Relaxed surfaces of GaZn2Pt3 (P4/mmm)

Miller indices refer to the conventional cell with roughly a = 2.9 Å, c = 10.4 Å. A slab's termination, or an adsorbate's site, needn't be the most stable one. Unless it was free, the lattice is the bulk crystal's, which may come from another functional.

A (001) slab (2 Ga, 6 Pt and 4 Zn atoms), relaxed in r2SCAN+rVV10:
12
Lattice="4.001 0 0 0 4.001 0 0 0 24.8459" pbc="T T F"
Ga 0 0 7.427
Pt 2 0 8.939
Pt 0 2 8.939
Zn 2 2 10.627
Zn 0 0 10.718
Pt 2 0 12.423
Pt 0 2 12.423
Zn 2 2 14.127
Zn 0 0 14.219
Pt 2 0 15.907
Pt 0 2 15.907
Ga 2 2 17.418

A (001) slab (1 Ga, 3 Pt and 2 Zn atoms), relaxed in r2SCAN+rVV10 with the first 2 atoms held:
6
Lattice="2.8291 0 0 0 2.8291 0 0 0 23.0081" pbc="T T F"
Zn 0 0 10.59
Pt 1.415 1.415 12.427
Zn 0 0 7.163
Pt 1.415 1.415 8.828
Ga 0 0 14.213
Pt 1.415 1.415 15.789

A (103) slab (5 Ga, 15 Pt and 10 Zn atoms), relaxed in r2SCAN+rVV10:
30
Lattice="2.8291 0 0 0 13.5995 0 0 0 23.1065" pbc="T T F"
Zn 0 3.021 7.016
Zn 0 7.559 7.02
Ga 0 12.176 6.96
Pt 1.415 5.327 7.233
Pt 1.415 9.962 7.242
Pt 1.415 0.728 7.255
Pt 1.415 3.283 9.279
Zn 0 5.575 9.339
Ga 0 10.181 9.333
Zn 0 1.057 9.39
Pt 1.415 7.928 9.359
Pt 1.415 12.36 9.436
Zn 0 3.745 11.458
Pt 1.415 6.093 11.541
Pt 1.415 1.503 11.553
Ga 0 8.302 11.553
Pt 1.415 10.512 11.565
Zn 0 12.86 11.649
Zn 0 1.949 13.716
Pt 1.415 4.245 13.67
Pt 1.415 8.677 13.748
Ga 0 6.424 13.773
Zn 0 11.03 13.767
Pt 1.415 13.322 13.827
Pt 1.415 2.278 15.851
Pt 1.415 6.643 15.865
Pt 1.415 11.278 15.874
Ga 0 4.429 16.146
Zn 0 9.046 16.086
Zn 0 13.584 16.091

A (102) slab (10 Ga, 30 Pt and 20 Zn atoms), relaxed in r2SCAN+rVV10:
60
Lattice="2.8291 0 0 0 24.077 0 0 0 26.7058" pbc="T T F"
Pt 1.415 3.842 7.3
Zn 0 1.676 7.471
Zn 0 13.768 7.665
Ga 0 9.526 8.039
Pt 1.415 23.645 8.042
Pt 1.415 11.641 8.068
Ga 0 21.517 8.067
Pt 1.415 7.527 8.819
Pt 1.415 19.495 8.832
Zn 0 5.234 8.954
Zn 0 17.209 8.988
Pt 1.415 15.026 9.439
Pt 1.415 2.709 9.68
Zn 0 0.495 10.046
Zn 0 12.639 10.055
Pt 1.415 10.323 10.562
Pt 1.415 22.303 10.553
Ga 0 8.162 10.846
Ga 0 20.177 10.864
Pt 1.415 5.903 11.212
Pt 1.415 17.957 11.262
Zn 0 3.628 11.638
Zn 0 15.662 11.56
Pt 1.415 1.377 12.111
Pt 1.415 13.481 12.067
Zn 0 11.248 12.559
Zn 0 23.249 12.569
Pt 1.415 8.88 12.979
Pt 1.415 20.955 13.016
Ga 0 6.72 13.353
Ga 0 18.758 13.353
Pt 1.415 4.559 13.727
Pt 1.415 16.561 13.69
Zn 0 2.191 14.147
Zn 0 14.267 14.137
Pt 1.415 12.063 14.595
Pt 1.415 24.035 14.639
Zn 0 9.811 15.068
Zn 0 21.854 15.145
Pt 1.415 19.559 15.444
Pt 1.415 7.536 15.494
Ga 0 17.34 15.842
Ga 0 5.277 15.86
Pt 1.415 3.116 16.144
Pt 1.415 15.213 16.153
Zn 0 0.8 16.651
Zn 0 12.944 16.66
Pt 1.415 10.73 17.026
Pt 1.415 22.49 17.267
Zn 0 20.307 17.718
Zn 0 8.206 17.752
Pt 1.415 5.913 17.887
Pt 1.415 18.021 17.874
Pt 1.415 1.799 18.638
Ga 0 16 18.639
Ga 0 3.913 18.666
Pt 1.415 13.871 18.664
Zn 0 23.748 19.04
Zn 0 11.763 19.235
Pt 1.415 9.597 19.406

A (203) slab (16 Ga, 48 Pt and 32 Zn atoms), relaxed in r2SCAN+rVV10 with the first 30 atoms held:
96
Lattice="5.6583 0 0 0 22.8839 0 0 0 24.7294" pbc="T T F"
Zn 0 17.467 11.039
Zn 2.829 17.467 11.039
Zn 0 2.269 11.063
Zn 2.829 2.269 11.063
Ga 0 9.868 11.051
Ga 2.829 9.868 11.051
Pt 1.415 0.038 11.695
Pt 4.244 0.038 11.695
Pt 1.415 7.732 11.721
Pt 4.244 7.732 11.721
Pt 1.415 15.327 11.708
Pt 4.244 15.327 11.708
Zn 0 5.5 12.353
Zn 2.829 5.5 12.353
Zn 0 13.186 12.376
Zn 2.829 13.186 12.376
Ga 0 20.785 12.365
Ga 2.829 20.785 12.365
Pt 1.415 3.36 13.022
Pt 4.244 3.36 13.022
Pt 1.415 10.955 13.008
Pt 4.244 10.955 13.008
Pt 1.415 18.649 13.035
Pt 4.244 18.649 13.035
Zn 0 1.22 13.69
Zn 2.829 1.22 13.69
Ga 0 8.819 13.678
Ga 2.829 8.819 13.678
Zn 0 16.418 13.667
Zn 2.829 16.418 13.667
Ga 0 22.805 7.246
Zn 0 15.196 7.267
Zn 2.829 15.197 7.27
Pt 1.413 13.127 7.87
Pt 4.246 13.127 7.87
Pt 1.42 20.805 7.933
Pt 4.238 20.805 7.933
Pt 1.422 5.407 7.96
Pt 4.237 5.407 7.96
Ga 0 11.023 8.15
Ga 2.829 11.027 8.151
Zn 2.829 3.277 8.342
Zn 0 18.614 8.294
Zn 2.829 18.594 8.298
Zn 0 3.319 8.375
Pt 1.397 1.223 9.021
Pt 4.261 1.223 9.021
Pt 1.412 16.52 9.002
Pt 4.246 16.52 9.002
Pt 1.415 9.086 9.084
Pt 4.243 9.086 9.084
Zn 0 6.858 9.535
Zn 2.829 6.856 9.549
Ga 2.829 22.079 9.568
Zn 0 14.264 9.787
Zn 2.829 14.269 9.783
Ga 0 21.88 9.797
Pt 1.416 4.452 10.446
Pt 4.242 4.452 10.446
Pt 1.415 12.016 10.451
Pt 4.243 12.016 10.451
Pt 1.422 19.686 10.463
Pt 4.236 19.686 10.463
Pt 1.414 6.671 14.279
Pt 4.244 6.671 14.279
Pt 1.413 14.234 14.283
Pt 4.245 14.234 14.283
Pt 1.407 21.885 14.267
Pt 4.251 21.885 14.267
Zn 0 4.418 14.946
Zn 2.829 4.422 14.942
Ga 2.829 19.691 14.932
Zn 0 11.831 15.181
Zn 2.829 11.828 15.194
Ga 0 19.491 15.161
Pt 1.414 9.601 15.645
Pt 4.244 9.601 15.645
Pt 1.417 2.167 15.727
Pt 4.241 2.167 15.727
Pt 1.432 17.464 15.708
Pt 4.226 17.464 15.708
Zn 0 0.092 16.431
Zn 2.829 0.073 16.436
Zn 0 15.41 16.387
Zn 2.829 15.368 16.354
Ga 0 7.66 16.578
Ga 2.829 7.664 16.579
Pt 1.408 13.28 16.77
Pt 4.251 13.28 16.77
Pt 1.409 20.766 16.796
Pt 4.249 20.766 16.796
Pt 1.416 5.56 16.86
Pt 4.242 5.56 16.86
Zn 0 3.49 17.46
Zn 2.829 3.49 17.463
Ga 2.829 18.766 17.484
